Relaxed structures from a DFT study of these cases:
- HfI4 adsorbed on a full inhibitor layer of butanal (bound by butanal → C4H7O* + ½ H2; 4.0 per nm²) on bare W(110)
- the reaction [C4H7O]* + HfI4 → I* + [C4H7O]HfI3* at a full inhibitor layer of butanal (bound by butanal → C4H7O* + ½ H2; 4.0 per nm²) on bare W(110)
- the reaction HfI4 → HfI3* + I* at a full inhibitor layer of butanal (bound by butanal → C4H7O* + ½ H2; 4.0 per nm²) on bare W(110)
- HfI4 adsorbed on a full inhibitor layer of butanal (bound by butanal → C4H7O* + ½ H2; 4.0 per nm²), less one molecule per cell, on bare W(110)

They can include metastable forms and reference structures, such as a clean host or a free molecule. Learned potentials proposed many of the starting structures, and made any amorphous part.

A slab (C20H35HfI4O5W84), relaxed in r2SCAN+rVV10 with the first 42 atoms held:
149
Lattice="12.9382 0 0 -5.9863 11.47 0 0 0 25" pbc="T T F"
W 3.862 0.273 6
W 11.586 0.819 6
W 6.373 1.365 6
W 1.159 1.912 6
W 8.883 2.458 6
W 3.669 3.004 6
W -1.545 3.55 6
W 6.179 4.096 6
W 0.965 4.643 6
W 8.69 5.189 6
W 3.476 5.735 6
W -1.738 6.281 6
W 5.986 6.827 6
W 0.772 7.374 6
W 8.497 7.92 6
W 3.283 8.466 6
W -1.931 9.012 6
W 5.793 9.558 6
W 0.579 10.104 6
W -4.635 10.651 6
W 3.09 11.197 6
W 0 0 8.235
W 7.724 0.546 8.235
W 2.51 1.092 8.235
W 10.235 1.639 8.235
W 5.021 2.185 8.235
W -0.193 2.731 8.235
W 7.531 3.277 8.235
W 2.317 3.823 8.235
W 10.042 4.37 8.235
W 4.828 4.916 8.235
W -0.386 5.462 8.235
W 7.338 6.008 8.235
W 2.124 6.554 8.235
W -3.09 7.101 8.235
W 4.635 7.647 8.235
W -0.579 8.193 8.235
W 7.145 8.739 8.235
W 1.931 9.285 8.235
W -3.283 9.832 8.235
W 4.441 10.378 8.235
W -0.772 10.924 8.235
W 6.379 1.354 10.41
W 8.701 5.19 10.426
W 3.085 11.205 10.446
W 3.865 0.26 10.48
W 11.602 0.821 10.482
W 1.172 1.904 10.462
W 8.88 2.468 10.478
W 3.662 3.014 10.489
W -1.546 3.554 10.454
W 6.183 4.086 10.49
W 0.952 4.649 10.474
W 3.476 5.725 10.491
W -1.75 6.272 10.479
W 5.961 6.81 10.5
W 0.756 7.379 10.464
W 8.492 7.904 10.499
W 3.27 8.465 10.473
W -1.948 9.001 10.464
W 5.795 9.538 10.472
W 0.574 10.119 10.469
W -4.644 10.657 10.48
W 10.257 1.633 12.559
W 5.03 2.146 12.626
W 7.543 3.266 12.584
W 2.273 3.829 12.626
W -0.386 5.431 12.588
W 7.318 5.953 12.634
W 1.921 9.298 12.568
W -0.765 10.906 12.584
W 6.956 11.451 12.631
W 2.529 1.065 12.686
W -3.103 7.092 12.654
W 4.585 7.641 12.666
W -0.601 8.167 12.697
W 7.063 8.769 12.672
W -3.281 9.841 12.663
W 4.403 10.404 12.728
W 7.704 0.537 12.775
W -0.174 2.712 12.788
W 10.036 4.363 12.779
W 4.803 4.885 12.807
W 2.112 6.599 12.787
O 3.476 4.154 14.341
O 5.962 7.963 14.311
C 9.529 0.416 14.449
C 3.915 1.738 14.55
C -1.155 4.209 14.481
C 1.26 8.102 14.455
H 10.068 1.397 14.65
H 2.775 1.67 14.634
C 4.355 3.117 14.623
O 8.17 0.558 14.692
O 10.422 4.345 14.71
H -0.612 5.183 14.703
C 6.306 5.558 14.657
C 6.803 6.912 14.658
H 1.766 9.08 14.698
O -0.143 8.245 14.838
H 5.213 5.56 14.876
C 4.278 10.706 14.917
C -0.437 3.022 14.972
C 2.019 6.953 14.973
H 7.095 3.582 15.144
I -3.268 8.538 15.176
H 12.167 0.186 15.314
H 1.338 6.184 15.344
H -1.151 2.307 15.384
H 5.035 3.372 15.431
H 8.19 4.915 15.429
H 7.51 7.19 15.431
H 3.605 9.982 15.379
H -1.588 11.288 15.4
C 7.142 4.618 15.53
H 4.069 7.496 15.482
C 4.546 0.883 15.641
H 5.629 1.05 15.642
H 1.625 2.695 15.577
H 6.093 9.959 15.751
C 5.524 10.891 15.763
C 0.737 3.219 15.928
H 1.021 4.275 15.946
C 3.139 7.223 15.984
H 3.595 5.135 16.397
H 2.87 8.096 16.589
Hf -0.818 8.547 16.761
C 3.385 6.059 16.936
C 3.949 1.218 17.005
C 6.771 4.626 17.012
H 2.898 0.925 17.056
H 4.005 2.294 17.191
H 5.749 4.285 17.187
C 5.185 11.265 17.206
H 10.657 0.758 17.259
H 0.36 1.63 17.34
C 0.432 2.719 17.336
H 6.856 5.635 17.423
I 1.138 10.243 17.517
H 7.446 3.977 17.573
H 2.507 5.878 17.559
H 4.224 6.278 17.6
H 4.523 10.512 17.64
H -0.516 3.111 17.71
H 4.477 0.708 17.81
H 6.08 11.321 17.829
I -0.507 6.139 17.868
H 1.222 3.004 18.035
I -2.676 9.421 18.628

A slab (C20H35HfI4O5W84), relaxed in r2SCAN+rVV10 with the first 42 atoms held:
149
Lattice="12.9382 0 0 -5.9863 11.47 0 0 0 25" pbc="T T F"
W 3.862 0.273 6
W 11.586 0.819 6
W 6.373 1.365 6
W 1.159 1.912 6
W 8.883 2.458 6
W 3.669 3.004 6
W -1.545 3.55 6
W 6.179 4.096 6
W 0.965 4.643 6
W 8.69 5.189 6
W 3.476 5.735 6
W -1.738 6.281 6
W 5.986 6.827 6
W 0.772 7.374 6
W 8.497 7.92 6
W 3.283 8.466 6
W -1.931 9.012 6
W 5.793 9.558 6
W 0.579 10.104 6
W -4.635 10.651 6
W 3.09 11.197 6
W 0 0 8.235
W 7.724 0.546 8.235
W 2.51 1.092 8.235
W 10.235 1.639 8.235
W 5.021 2.185 8.235
W -0.193 2.731 8.235
W 7.531 3.277 8.235
W 2.317 3.823 8.235
W 10.042 4.37 8.235
W 4.828 4.916 8.235
W -0.386 5.462 8.235
W 7.338 6.008 8.235
W 2.124 6.554 8.235
W -3.09 7.101 8.235
W 4.635 7.647 8.235
W -0.579 8.193 8.235
W 7.145 8.739 8.235
W 1.931 9.285 8.235
W -3.283 9.832 8.235
W 4.441 10.378 8.235
W -0.772 10.924 8.235
W 6.368 1.349 10.417
W 1.176 1.887 10.438
W 8.696 5.215 10.412
W 0.767 7.376 10.448
W 3.865 0.257 10.485
W 11.579 0.834 10.49
W 8.874 2.449 10.484
W 3.665 3.008 10.482
W -1.561 3.563 10.455
W 6.183 4.088 10.478
W 0.947 4.647 10.47
W 3.486 5.723 10.469
W -1.736 6.29 10.475
W 5.975 6.831 10.506
W 8.499 7.928 10.503
W 3.282 8.484 10.473
W -1.938 8.997 10.457
W 5.803 9.556 10.488
W 0.581 10.118 10.478
W -4.642 10.639 10.488
W 3.092 11.214 10.465
W 7.494 3.259 12.549
W 10.228 1.658 12.636
W 4.998 2.146 12.649
W 2.285 3.83 12.606
W 9.98 4.402 12.609
W -0.409 5.359 12.613
W 7.318 5.972 12.624
W 4.582 7.644 12.631
W 1.941 9.291 12.584
W -0.774 10.882 12.649
W 6.96 11.449 12.635
W 2.551 1.104 12.679
W -0.081 2.682 12.732
W 2.109 6.586 12.708
W -3.048 7.072 12.725
W -0.581 8.153 12.675
W -3.238 9.819 12.709
W 7.676 0.557 12.79
W 4.808 4.904 12.804
W 7.073 8.716 12.789
W 4.396 10.465 12.795
O 10.423 3.343 14.277
O 3.439 4.292 14.328
C -1.147 3.769 14.404
O 5.766 8.028 14.356
C 9.372 0.392 14.543
C 1.231 7.923 14.454
C 3.835 1.897 14.585
C 4.335 3.268 14.598
C 6.325 5.662 14.602
C 6.732 7.071 14.628
O 7.999 0.602 14.703
H 2.707 1.939 14.654
O -0.158 7.925 14.712
H 5.22 5.675 14.778
H 1.658 8.898 14.789
H 9.928 1.271 14.911
C -0.288 2.698 14.928
H -1.057 4.733 14.938
C 1.953 6.738 14.911
I -4.841 10.391 14.927
C 3.986 10.583 14.969
H 1.245 5.97 15.234
H 3.188 9.893 15.246
H -0.887 1.855 15.272
H 6.881 3.679 15.261
Hf -1.606 9.196 15.342
H 4.994 3.522 15.42
H 7.421 7.394 15.407
H 8.111 4.874 15.494
I -2.902 6.669 15.542
H 4.101 0.038 15.572
H 5.507 1.077 15.646
H 1.371 3.897 15.623
C 7.036 4.722 15.575
C 4.417 1.086 15.725
H 3.834 6.164 15.764
H 3.539 7.886 15.81
H 11.67 0.005 15.926
C 3.059 6.911 15.937
C 0.739 3.073 15.971
H 1.409 2.221 16.117
C 4.973 10.666 16.118
H 5.552 9.739 16.166
I 0.538 10.09 16.936
C 6.607 4.916 17.027
C 3.981 1.534 17.112
H -0.536 4.313 17.23
H 5.528 4.788 17.151
H 2.919 1.351 17.28
H 4.172 2.6 17.256
C 0.097 3.425 17.312
H 9.663 0.34 17.438
H 6.859 5.922 17.372
C 2.556 6.734 17.368
H 2.168 5.722 17.51
C 4.292 10.907 17.463
H 1.756 7.437 17.603
H -0.529 2.602 17.668
H 7.11 4.201 17.681
H 3.636 10.073 17.723
I -3.06 9.554 17.849
H 4.53 0.981 17.874
H 0.854 3.624 18.073
H 3.365 6.886 18.087
H 5.032 11.017 18.259
